Relaxed structures: monolayer MoSSe (S side down) on Ta(111)

The learned potential PET-MAD placed the sheet on the contact. DFT then relaxed the sheet and the contact's outer planes.

The sheet on a slab of the contact (Mo19S19Se19Ta72), relaxed in r2SCAN+rVV10:
129
Lattice="-1.6183 -14.0151 0 11.3283 -8.4091 0 0 0 25.3462" pbc="T T F"
Ta 8.631 -19.933 7.039
Ta 4.855 -17.13 7.039
Ta 9.17 -15.261 7.039
Ta 1.079 -14.327 7.039
Ta 5.394 -12.458 7.039
Ta 9.71 -10.589 7.039
Ta 1.618 -9.655 7.039
Ta 5.934 -7.786 7.039
Ta 2.158 -4.983 7.039
Ta 6.473 -14.949 7.754
Ta 2.697 -12.146 7.754
Ta 7.013 -10.278 7.754
Ta -1.079 -9.343 7.754
Ta 3.237 -7.475 7.754
Ta 7.552 -5.606 7.754
Ta -0.539 -4.672 7.754
Ta 3.776 -2.803 7.754
Ta 0 0 7.754
Ta 7.552 -17.441 8.525
Ta 3.776 -14.638 8.525
Ta 8.092 -12.769 8.525
Ta 0 -11.835 8.525
Ta 4.316 -9.966 8.525
Ta 8.631 -8.098 8.525
Ta 0.539 -7.163 8.525
Ta 4.855 -5.295 8.525
Ta 1.079 -2.492 8.525
Ta 8.631 -19.933 9.615
Ta 4.855 -17.13 9.615
Ta 9.17 -15.261 9.615
Ta 1.079 -14.327 9.615
Ta 5.394 -12.458 9.615
Ta 9.71 -10.589 9.615
Ta 1.618 -9.655 9.615
Ta 5.934 -7.786 9.615
Ta 2.158 -4.983 9.615
Ta 6.473 -14.949 10.485
Ta 2.697 -12.146 10.485
Ta 7.013 -10.278 10.485
Ta -1.079 -9.343 10.485
Ta 3.237 -7.475 10.485
Ta 7.552 -5.606 10.485
Ta -0.539 -4.672 10.485
Ta 3.776 -2.803 10.485
Ta 0 0 10.485
Ta 7.552 -17.441 11.456
Ta 3.776 -14.638 11.456
Ta 8.092 -12.769 11.456
Ta 0 -11.835 11.456
Ta 4.316 -9.966 11.456
Ta 8.631 -8.098 11.456
Ta 0.539 -7.163 11.456
Ta 4.855 -5.295 11.456
Ta 1.079 -2.492 11.456
Ta 8.714 -19.853 12.331
Ta 5.312 -12.443 12.335
Ta 1.662 -9.718 12.331
Ta 9.12 -15.33 12.364
Ta 1.013 -14.392 12.386
Ta 9.768 -10.751 12.447
Ta 6.028 -7.634 12.446
Ta 2.177 -4.969 12.409
Ta 4.847 -17.092 12.459
Ta -0.881 -9.32 13.019
Ta 2.562 -12.33 13.082
Ta 11.114 -8.361 13.148
Ta 3.251 -7.583 13.146
Ta 6.495 -14.727 13.193
Ta -0.493 -5.099 13.247
Ta 6.269 -19.349 13.278
Ta 3.737 -2.791 13.304
Ta 6.975 -10.237 13.447
S 4.819 -9.345 13.832
S 8.836 -8.891 13.864
S 6.767 -12.402 14.458
S 8.572 -20.339 14.8
S 8.595 -15.066 14.804
S 1.961 -14.765 14.795
S 10.047 -11.781 14.806
S 1.813 -9.327 14.835
S 6.607 -6.719 14.835
S 1.982 -3.805 14.819
S 3.75 -17.748 14.878
S 6.788 -17.69 15.073
S 5.119 -15.043 15.108
S 0.398 -12.125 15.066
S 0.422 -6.475 15.113
S 3.554 -6.393 15.149
S 0.571 -0.906 15.135
S 3.686 -12.074 15.167
S 10.023 -17.714 15.338
Mo 6.972 -8.637 16.315
Mo 6.865 -14.034 16.433
Mo 5.478 -11.061 16.359
Mo 8.276 -11.128 16.351
Mo 10.122 -8.323 16.412
Mo 6.869 -19.62 16.469
Mo 10.054 -13.974 16.482
Mo 3.515 -8.365 16.495
Mo 5.201 -5.546 16.544
Mo 0.461 -2.773 16.504
Mo 3.64 -2.767 16.495
Mo 3.592 -14.03 16.571
Mo 0.463 -13.933 16.638
Mo -1.186 -11.242 16.645
Mo 1.944 -11.102 16.577
Mo 0.402 -8.329 16.63
Mo 1.976 -5.518 16.648
Mo 5.201 -16.836 16.655
Mo 8.367 -16.774 16.653
Se 5.292 -9.264 18.02
Se 8.528 -9.346 18.043
Se 6.875 -6.674 18.039
Se 6.855 -12.13 18.079
Se 3.744 -12.023 18.136
Se 10.011 -12.042 18.051
Se 8.434 -20.59 18.184
Se 5.27 -14.884 18.24
Se 8.443 -14.843 18.206
Se 0.346 -0.889 18.192
Se 6.809 -17.848 18.301
Se 3.555 -17.742 18.27
Se 10.063 -17.71 18.331
Se 2.031 -14.963 18.267
Se 2.033 -9.272 18.272
Se 3.627 -6.538 18.253
Se 0.297 -6.432 18.294
Se 2.029 -3.634 18.253
Se 0.449 -12.091 18.361

The sheet on a slab of the contact (Mo19S19Se19Ta81), relaxed in r2SCAN+rVV10:
138
Lattice="-1.6183 -14.0151 0 11.3283 -8.4091 0 0 0 26.2481" pbc="T T F"
Ta 7.552 -17.441 7.034
Ta 3.776 -14.638 7.034
Ta 8.092 -12.769 7.034
Ta 0 -11.835 7.034
Ta 4.316 -9.966 7.034
Ta 8.631 -8.098 7.034
Ta 0.539 -7.163 7.034
Ta 4.855 -5.295 7.034
Ta 1.079 -2.492 7.034
Ta 8.631 -19.933 7.764
Ta 4.855 -17.13 7.764
Ta 9.17 -15.261 7.764
Ta 1.079 -14.327 7.764
Ta 5.394 -12.458 7.764
Ta 9.71 -10.589 7.764
Ta 1.618 -9.655 7.764
Ta 5.934 -7.786 7.764
Ta 2.158 -4.983 7.764
Ta 6.473 -14.949 8.523
Ta 2.697 -12.146 8.523
Ta 7.013 -10.278 8.523
Ta -1.079 -9.343 8.523
Ta 3.237 -7.475 8.523
Ta 7.552 -5.606 8.523
Ta -0.539 -4.672 8.523
Ta 3.776 -2.803 8.523
Ta 0 0 8.523
Ta 7.552 -17.441 9.621
Ta 3.776 -14.638 9.621
Ta 8.092 -12.769 9.621
Ta 0 -11.835 9.621
Ta 4.316 -9.966 9.621
Ta 8.631 -8.098 9.621
Ta 0.539 -7.163 9.621
Ta 4.855 -5.295 9.621
Ta 1.079 -2.492 9.621
Ta 8.631 -19.933 10.497
Ta 4.855 -17.13 10.497
Ta 9.17 -15.261 10.497
Ta 1.079 -14.327 10.497
Ta 5.394 -12.458 10.497
Ta 9.71 -10.589 10.497
Ta 1.618 -9.655 10.497
Ta 5.934 -7.786 10.497
Ta 2.158 -4.983 10.497
Ta 6.473 -14.949 11.396
Ta 2.697 -12.146 11.396
Ta 7.013 -10.278 11.396
Ta -1.079 -9.343 11.396
Ta 3.237 -7.475 11.396
Ta 7.552 -5.606 11.396
Ta -0.539 -4.672 11.396
Ta 3.776 -2.803 11.396
Ta 0 0 11.396
Ta 7.552 -17.441 12.426
Ta 3.776 -14.638 12.426
Ta 8.092 -12.769 12.426
Ta 0 -11.835 12.426
Ta 4.316 -9.966 12.426
Ta 8.631 -8.098 12.426
Ta 0.539 -7.163 12.426
Ta 4.855 -5.295 12.426
Ta 1.079 -2.492 12.426
Ta 1.669 -9.622 13.242
Ta 5.874 -7.759 13.243
Ta 2.163 -5.043 13.241
Ta 4.9 -17.123 13.328
Ta 9.144 -15.226 13.328
Ta 5.378 -12.499 13.329
Ta 8.746 -19.772 13.359
Ta 1.161 -14.506 13.361
Ta 9.514 -10.57 13.361
Ta 3.226 -7.473 13.933
Ta 2.563 -12.132 14.084
Ta 7.603 -5.73 14.081
Ta -0.458 -4.566 14.081
Ta 6.536 -10.153 14.225
Ta -0.732 -8.991 14.227
Ta 3.911 -3.282 14.231
Ta 6.476 -14.95 14.27
Ta 0.001 0 14.376
S 0.265 -12.665 14.816
S 9.216 -7.457 14.806
S 0.232 -2.307 14.812
S 9.431 -18.923 15.728
S 4.776 -15.993 15.741
S 8.229 -15.905 15.741
S 1.563 -15.521 15.727
S 6.43 -12.959 15.743
S 8.433 -10.407 15.735
S 1.703 -10.085 15.737
S 6.271 -7.508 15.738
S 1.754 -4.838 15.737
S 3.415 -13.082 16.048
S -0.025 -7.459 16.049
S 6.394 -18.544 16.05
S 9.632 -13.23 16.053
S 4.862 -10.318 16.052
S 4.892 -4.659 16.051
S 3.246 -7.478 16.301
Mo 9.792 -20.818 17.217
Mo -0.256 -14.891 17.218
Mo 9.902 -9.155 17.221
Mo 1.678 -12.078 17.349
Mo 8.009 -6.537 17.35
Mo 8.058 -17.719 17.43
Mo 6.479 -14.952 17.403
Mo 3.294 -14.935 17.43
Mo 8.085 -12.202 17.434
Mo 0.047 -9.368 17.431
Mo 6.48 -9.3 17.433
Mo 0.046 -3.819 17.35
Mo 3.204 -3.77 17.435
Mo 4.818 -17.7 17.574
Mo 9.688 -15.019 17.574
Mo 4.932 -12.143 17.575
Mo 3.266 -9.414 17.586
Mo 1.555 -6.529 17.585
Mo 4.91 -6.492 17.588
Se 9.716 -18.847 18.943
Se 1.49 -15.81 18.943
Se 0.035 -13.132 18.922
Se 8.233 -10.204 18.949
Se 9.744 -7.43 18.923
Se -0.047 -1.873 18.927
Se 6.495 -18.731 19.136
Se 3.2 -13.077 19.137
Se 9.745 -13.051 19.137
Se 8.022 -15.915 19.171
Se 4.874 -15.808 19.17
Se 6.541 -13.136 19.173
Se 1.583 -10.357 19.151
Se 4.968 -10.255 19.244
Se -0.023 -7.584 19.244
Se 6.566 -7.477 19.154
Se 1.58 -4.604 19.153
Se 4.786 -4.598 19.246
Se 3.242 -7.478 19.28
